Relaxed structures from a DFT study of CH3C(CH2)OH adsorbed on Ni/Si-terminated NiSi(111)

They can include metastable forms and reference structures, such as a clean host or a free molecule. Learned potentials proposed many of the starting structures, and made any amorphous part.

A slab (C3H6Ni42OSi48), relaxed in rev-vdW-DF2 with the first 51 atoms held:
100
Lattice="12.2077 0 0 -3.6401 9.4845 0 0 0 25" pbc="T T F"
Si 10.925 0.632 6
Si 5.643 3.794 6
Si 0.36 6.955 6
Ni 10.224 2.833 6.214
Ni 4.942 5.995 6.214
Ni -0.341 9.156 6.214
Si 5.426 0.475 6.349
Si 0.144 3.637 6.349
Si 7.069 6.798 6.349
Si 1.746 1.488 6.425
Si 8.671 4.65 6.425
Si 3.389 7.811 6.425
Ni 3.874 2.291 6.56
Ni -1.409 5.453 6.56
Ni 5.516 8.614 6.56
Si 8.455 1.331 6.774
Si 3.172 4.492 6.774
Si -2.11 7.654 6.774
Ni 6.365 2.25 7.511
Ni 1.083 5.412 7.511
Ni 8.008 8.573 7.511
Ni -0.119 1.743 7.78
Ni 6.806 4.905 7.78
Ni 1.523 8.066 7.78
Si 9.998 2.662 8.517
Si 4.716 5.824 8.517
Si -0.567 8.985 8.517
Ni 2.372 1.702 8.731
Ni 9.297 4.863 8.731
Ni 4.015 8.025 8.731
Si 6.102 0.357 8.942
Si 4.499 2.505 8.866
Si 0.82 3.518 8.942
Si -0.783 5.667 8.866
Si 7.745 6.68 8.942
Si 6.142 8.828 8.866
Ni 8.229 1.16 9.077
Ni 2.947 4.321 9.077
Ni -2.336 7.483 9.077
Si 0.603 0.2 9.291
Si 7.528 3.361 9.291
Si 2.246 6.522 9.291
Ni 10.721 1.119 10.028
Ni 5.438 4.28 10.028
Ni 0.156 7.441 10.028
Ni 4.236 0.612 10.296
Ni -1.046 3.773 10.296
Ni 5.879 6.934 10.296
Si 2.147 1.531 11.033
Si 9.072 4.692 11.033
Si 3.789 7.854 11.033
Ni 6.727 0.583 11.248
Ni 1.445 3.709 11.234
Ni 8.367 6.885 11.212
Si 8.869 1.346 11.418
Si 3.58 4.507 11.418
Si -1.716 7.651 11.413
Si 5.173 2.387 11.473
Si -0.111 5.526 11.469
Si 6.836 8.684 11.502
Ni 0.398 0.011 11.576
Ni 7.304 3.172 11.593
Ni 2.038 6.326 11.579
Si 1.376 8.546 11.714
Si -0.347 2.231 11.779
Si 6.626 5.398 11.793
Ni 4.513 6.294 12.548
Ni 9.739 3.148 12.552
Ni -0.841 9.406 12.587
Ni 3.272 2.593 12.85
Ni -1.98 5.793 12.869
Ni 4.964 8.928 12.856
Si 1.23 3.403 13.617
Si 8.23 6.653 13.618
Si 6.585 0.252 13.663
Ni 5.699 2.471 13.733
Ni 0.483 5.649 13.689
Ni 7.445 8.903 13.736
Ni 1.247 8.115 13.861
Si 0.979 0.415 13.983
Si 9.457 1.241 14.048
Ni -0.618 1.97 13.966
Si 7.837 3.203 13.957
Si 4.248 4.373 14.009
Ni 6.439 5.026 13.979
Si 2.614 6.278 13.955
Si 4.186 0.828 14.116
Si -0.935 7.465 14.072
Si 5.903 7.253 14.232
Si -1.124 4.147 14.254
C 1.837 0.112 15.748
O 3.214 0.832 15.77
C -1.51 8.105 15.81
H 3.029 1.779 15.965
H -2.434 7.594 16.123
H -0.73 7.88 16.56
C 1.087 0.663 16.939
H 0.946 1.755 16.863
H 0.081 0.218 16.956
H 1.599 0.417 17.884

A slab (C3H6Ni42OSi48), relaxed in rev-vdW-DF2 with the first 51 atoms held:
100
Lattice="12.2077 0 0 -3.6401 9.4845 0 0 0 25" pbc="T T F"
Si 10.925 0.632 6
Si 5.643 3.794 6
Si 0.36 6.955 6
Ni 10.224 2.833 6.214
Ni 4.942 5.995 6.214
Ni -0.341 9.156 6.214
Si 5.426 0.475 6.349
Si 0.144 3.637 6.349
Si 7.069 6.798 6.349
Si 1.746 1.488 6.425
Si 8.671 4.65 6.425
Si 3.389 7.811 6.425
Ni 3.874 2.291 6.56
Ni -1.409 5.453 6.56
Ni 5.516 8.614 6.56
Si 8.455 1.331 6.774
Si 3.172 4.492 6.774
Si -2.11 7.654 6.774
Ni 6.365 2.25 7.511
Ni 1.083 5.412 7.511
Ni 8.008 8.573 7.511
Ni -0.119 1.743 7.78
Ni 6.806 4.905 7.78
Ni 1.523 8.066 7.78
Si 9.998 2.662 8.517
Si 4.716 5.824 8.517
Si -0.567 8.985 8.517
Ni 2.372 1.702 8.731
Ni 9.297 4.863 8.731
Ni 4.015 8.025 8.731
Si 6.102 0.357 8.942
Si 4.499 2.505 8.866
Si 0.82 3.518 8.942
Si -0.783 5.667 8.866
Si 7.745 6.68 8.942
Si 6.142 8.828 8.866
Ni 8.229 1.16 9.077
Ni 2.947 4.321 9.077
Ni -2.336 7.483 9.077
Si 0.603 0.2 9.291
Si 7.528 3.361 9.291
Si 2.246 6.522 9.291
Ni 10.721 1.119 10.028
Ni 5.438 4.28 10.028
Ni 0.156 7.441 10.028
Ni 4.236 0.612 10.296
Ni -1.046 3.773 10.296
Ni 5.879 6.934 10.296
Si 2.147 1.531 11.033
Si 9.072 4.692 11.033
Si 3.789 7.854 11.033
Ni 6.715 0.565 11.221
Ni 1.443 3.742 11.246
Ni 8.371 6.871 11.232
Si 8.832 1.35 11.373
Si 3.583 4.508 11.418
Si -1.703 7.671 11.416
Si 5.18 2.366 11.508
Si -0.109 5.544 11.473
Si 6.817 8.686 11.479
Ni 0.391 0.01 11.588
Ni 7.314 3.184 11.579
Ni 2.022 6.335 11.592
Si -0.271 2.231 11.726
Si 6.578 5.398 11.782
Si 1.339 8.558 11.795
Ni -0.774 9.456 12.548
Ni 9.73 3.095 12.601
Ni 4.463 6.307 12.553
Ni -2.01 5.752 12.836
Ni 3.301 2.619 12.867
Ni 4.939 8.944 12.87
Si 6.59 0.336 13.638
Si 8.169 6.561 13.62
Ni 5.796 2.574 13.737
Si 1.254 3.447 13.66
Ni 0.417 5.653 13.715
Ni 7.404 8.805 13.715
Si 9.655 1.154 13.896
Ni -0.381 1.787 13.874
Si 7.911 3.525 14.014
Ni 6.331 5.106 13.968
Si 2.553 6.364 13.957
Si -1.034 7.524 14.008
Ni 1.157 8.194 13.981
Si -2.666 9.429 13.967
Si 4.179 4.405 14.054
Si 4.252 0.932 14.224
Si -1.148 4.044 14.247
Si 5.805 7.279 14.262
O 9.105 1.698 15.672
C 8.793 3.193 15.778
C 10.113 3.948 15.931
H 9.883 4.983 16.237
H 9.814 1.454 16.311
H 10.73 3.508 16.738
H 6.949 2.724 16.81
C 7.847 3.343 16.95
H 7.528 4.393 17.021
H 8.338 3.065 17.899

A slab (C3H6Ni42OSi48), relaxed in rev-vdW-DF2 with the first 51 atoms held:
100
Lattice="12.2077 0 0 -3.6401 9.4845 0 0 0 25" pbc="T T F"
Si 10.925 0.632 6
Si 5.643 3.794 6
Si 0.36 6.955 6
Ni 10.224 2.833 6.214
Ni 4.942 5.995 6.214
Ni -0.341 9.156 6.214
Si 5.426 0.475 6.349
Si 0.144 3.637 6.349
Si 7.069 6.798 6.349
Si 1.746 1.488 6.425
Si 8.671 4.65 6.425
Si 3.389 7.811 6.425
Ni 3.874 2.291 6.56
Ni -1.409 5.453 6.56
Ni 5.516 8.614 6.56
Si 8.455 1.331 6.774
Si 3.172 4.492 6.774
Si -2.11 7.654 6.774
Ni 6.365 2.25 7.511
Ni 1.083 5.412 7.511
Ni 8.008 8.573 7.511
Ni -0.119 1.743 7.78
Ni 6.806 4.905 7.78
Ni 1.523 8.066 7.78
Si 9.998 2.662 8.517
Si 4.716 5.824 8.517
Si -0.567 8.985 8.517
Ni 2.372 1.702 8.731
Ni 9.297 4.863 8.731
Ni 4.015 8.025 8.731
Si 6.102 0.357 8.942
Si 4.499 2.505 8.866
Si 0.82 3.518 8.942
Si -0.783 5.667 8.866
Si 7.745 6.68 8.942
Si 6.142 8.828 8.866
Ni 8.229 1.16 9.077
Ni 2.947 4.321 9.077
Ni -2.336 7.483 9.077
Si 0.603 0.2 9.291
Si 7.528 3.361 9.291
Si 2.246 6.522 9.291
Ni 10.721 1.119 10.028
Ni 5.438 4.28 10.028
Ni 0.156 7.441 10.028
Ni 4.236 0.612 10.296
Ni -1.046 3.773 10.296
Ni 5.879 6.934 10.296
Si 2.147 1.531 11.033
Si 9.072 4.692 11.033
Si 3.789 7.854 11.033
Ni 6.718 0.541 11.244
Ni 1.449 3.724 11.231
Ni 8.371 6.901 11.23
Si 8.858 1.321 11.425
Si 3.577 4.505 11.417
Si -1.698 7.674 11.417
Si 5.166 2.365 11.48
Si -0.108 5.526 11.48
Ni 2.024 6.313 11.538
Si 6.814 8.701 11.486
Ni 0.378 0.008 11.595
Ni 7.331 3.155 11.582
Si 6.642 5.384 11.697
Si -0.293 2.233 11.792
Si 1.29 8.547 11.785
Ni 9.803 3.112 12.526
Ni 4.446 6.277 12.615
Ni -0.824 9.474 12.565
Ni -1.978 5.764 12.844
Ni 3.327 2.676 12.924
Ni 4.926 8.895 12.877
Si 6.525 0.226 13.639
Si 8.237 6.645 13.64
Ni 5.778 2.474 13.699
Si 1.308 3.484 13.652
Ni 0.488 5.725 13.7
Ni 6.717 4.869 13.807
Ni 7.336 8.789 13.752
Si 2.573 6.711 13.851
Si 0.907 0.021 13.964
Si 9.56 1.171 14.019
Ni -0.472 1.854 13.979
Si 7.93 2.962 13.989
Si 4.472 4.39 14.033
Si -1.115 7.546 14.049
Ni 1.022 8.282 13.986
Si -1.035 4.072 14.216
Si 5.83 7.098 14.25
Si 4.168 0.982 14.258
O 2.919 6.091 15.705
C 4.196 5.294 15.796
H 2.141 5.486 15.802
C 5.262 6.394 15.967
H 6.15 5.967 16.459
H 4.865 7.183 16.632
H 3.249 3.64 16.842
C 4.074 4.359 16.982
H 5.002 3.776 17.078
H 3.911 4.917 17.918

A slab (C3H6Ni42OSi48), relaxed in rev-vdW-DF2 with the first 51 atoms held:
100
Lattice="12.2077 0 0 -3.6401 9.4845 0 0 0 25" pbc="T T F"
Si 10.925 0.632 6
Si 5.643 3.794 6
Si 0.36 6.955 6
Ni 10.224 2.833 6.214
Ni 4.942 5.995 6.214
Ni -0.341 9.156 6.214
Si 5.426 0.475 6.349
Si 0.144 3.637 6.349
Si 7.069 6.798 6.349
Si 1.746 1.488 6.425
Si 8.671 4.65 6.425
Si 3.389 7.811 6.425
Ni 3.874 2.291 6.56
Ni -1.409 5.453 6.56
Ni 5.516 8.614 6.56
Si 8.455 1.331 6.774
Si 3.172 4.492 6.774
Si -2.11 7.654 6.774
Ni 6.365 2.25 7.511
Ni 1.083 5.412 7.511
Ni 8.008 8.573 7.511
Ni -0.119 1.743 7.78
Ni 6.806 4.905 7.78
Ni 1.523 8.066 7.78
Si 9.998 2.662 8.517
Si 4.716 5.824 8.517
Si -0.567 8.985 8.517
Ni 2.372 1.702 8.731
Ni 9.297 4.863 8.731
Ni 4.015 8.025 8.731
Si 6.102 0.357 8.942
Si 4.499 2.505 8.866
Si 0.82 3.518 8.942
Si -0.783 5.667 8.866
Si 7.745 6.68 8.942
Si 6.142 8.828 8.866
Ni 8.229 1.16 9.077
Ni 2.947 4.321 9.077
Ni -2.336 7.483 9.077
Si 0.603 0.2 9.291
Si 7.528 3.361 9.291
Si 2.246 6.522 9.291
Ni 10.721 1.119 10.028
Ni 5.438 4.28 10.028
Ni 0.156 7.441 10.028
Ni 4.236 0.612 10.296
Ni -1.046 3.773 10.296
Ni 5.879 6.934 10.296
Si 2.147 1.531 11.033
Si 9.072 4.692 11.033
Si 3.789 7.854 11.033
Ni 6.722 0.572 11.235
Ni 8.381 6.882 11.219
Ni 1.425 3.726 11.269
Si 8.85 1.367 11.391
Si 3.572 4.489 11.419
Si -1.693 7.682 11.416
Si 5.187 2.369 11.522
Si -0.109 5.541 11.468
Si 6.829 8.692 11.459
Ni 0.394 0.008 11.571
Ni 7.323 3.193 11.594
Ni 2.025 6.332 11.586
Si -0.317 2.223 11.77
Si 6.603 5.397 11.772
Si 1.338 8.557 11.793
Ni 4.469 6.284 12.532
Ni 9.726 3.135 12.621
Ni -0.781 9.47 12.561
Ni -2.001 5.774 12.822
Ni 4.939 8.887 12.807
Ni 3.291 2.612 12.883
Si 6.621 0.339 13.645
Si 8.189 6.589 13.601
Si 1.217 3.437 13.68
Ni 0.427 5.666 13.697
Ni 7.391 8.815 13.681
Ni 5.814 2.563 13.758
Si 0.947 0.017 13.938
Si 9.527 1.156 13.879
Ni -0.495 1.829 13.936
Ni 6.378 5.056 13.934
Si 2.567 6.347 13.942
Si 4.208 4.396 14.047
Si -1.034 7.543 14.006
Ni 1.175 8.199 13.984
Si 4.267 0.933 14.226
Si 7.963 3.379 14.198
Si 5.832 7.236 14.228
Si -1.184 4.108 14.289
C 10.199 4.17 16.016
C 8.726 3.684 16.053
H 7.678 5.367 16.093
H -1.985 5.231 16.314
H 9.283 1.627 16.545
H 10.812 3.617 16.748
O 7.886 4.636 16.714
H 7.553 2.011 16.817
C 8.578 2.405 16.874
H 8.8 2.643 17.928

A slab (C3H6Ni42OSi48), relaxed in rev-vdW-DF2 with the first 51 atoms held:
100
Lattice="12.2077 0 0 -3.6401 9.4845 0 0 0 25" pbc="T T F"
Si 10.925 0.632 6
Si 5.643 3.794 6
Si 0.36 6.955 6
Ni 10.224 2.833 6.214
Ni 4.942 5.995 6.214
Ni -0.341 9.156 6.214
Si 5.426 0.475 6.349
Si 0.144 3.637 6.349
Si 7.069 6.798 6.349
Si 1.746 1.488 6.425
Si 8.671 4.65 6.425
Si 3.389 7.811 6.425
Ni 3.874 2.291 6.56
Ni -1.409 5.453 6.56
Ni 5.516 8.614 6.56
Si 8.455 1.331 6.774
Si 3.172 4.492 6.774
Si -2.11 7.654 6.774
Ni 6.365 2.25 7.511
Ni 1.083 5.412 7.511
Ni 8.008 8.573 7.511
Ni -0.119 1.743 7.78
Ni 6.806 4.905 7.78
Ni 1.523 8.066 7.78
Si 9.998 2.662 8.517
Si 4.716 5.824 8.517
Si -0.567 8.985 8.517
Ni 2.372 1.702 8.731
Ni 9.297 4.863 8.731
Ni 4.015 8.025 8.731
Si 6.102 0.357 8.942
Si 4.499 2.505 8.866
Si 0.82 3.518 8.942
Si -0.783 5.667 8.866
Si 7.745 6.68 8.942
Si 6.142 8.828 8.866
Ni 8.229 1.16 9.077
Ni 2.947 4.321 9.077
Ni -2.336 7.483 9.077
Si 0.603 0.2 9.291
Si 7.528 3.361 9.291
Si 2.246 6.522 9.291
Ni 10.721 1.119 10.028
Ni 5.438 4.28 10.028
Ni 0.156 7.441 10.028
Ni 4.236 0.612 10.296
Ni -1.046 3.773 10.296
Ni 5.879 6.934 10.296
Si 2.147 1.531 11.033
Si 9.072 4.692 11.033
Si 3.789 7.854 11.033
Ni 1.455 3.72 11.221
Ni 8.366 6.893 11.237
Ni 6.707 0.563 11.264
Si 8.855 1.323 11.414
Si 3.59 4.516 11.42
Si -1.709 7.679 11.406
Si 5.171 2.379 11.468
Si -0.098 5.529 11.468
Si 6.835 8.692 11.526
Ni 0.405 0.026 11.596
Ni 7.307 3.167 11.582
Ni 2.037 6.325 11.571
Si -0.317 2.232 11.759
Si 6.619 5.393 11.793
Si 1.327 8.541 11.764
Ni 9.748 3.12 12.524
Ni 4.502 6.308 12.56
Ni -0.823 9.456 12.608
Ni 3.274 2.611 12.833
Ni -1.986 5.732 12.816
Ni 4.935 8.932 12.88
Si 1.265 3.411 13.635
Si 8.255 6.643 13.644
Si 6.509 0.275 13.669
Ni 5.716 2.514 13.693
Ni 0.454 5.646 13.694
Ni 7.476 8.882 13.761
Ni -0.579 1.885 13.909
Si 7.853 3.202 13.936
Si 2.582 6.315 13.939
Si -1.069 7.496 13.931
Ni 1.15 8.137 13.923
Si 9.471 1.233 14.047
Si 4.242 4.381 14.015
Ni 6.449 5.04 13.987
Si 1.071 0.285 14.168
Si -1.103 4.059 14.224
Si 5.912 7.262 14.224
Si 4.129 0.947 14.264
C 1.852 0.813 15.989
C 3.38 0.764 16.018
H 0.542 2.282 16.163
O 1.516 2.184 16.257
H 0.094 9.292 16.433
H 3.751 1.57 16.674
H -2.169 8.333 16.857
C -2.431 9.387 17.037
H -3.529 9.471 17.014
H 1.561 0.191 18.042
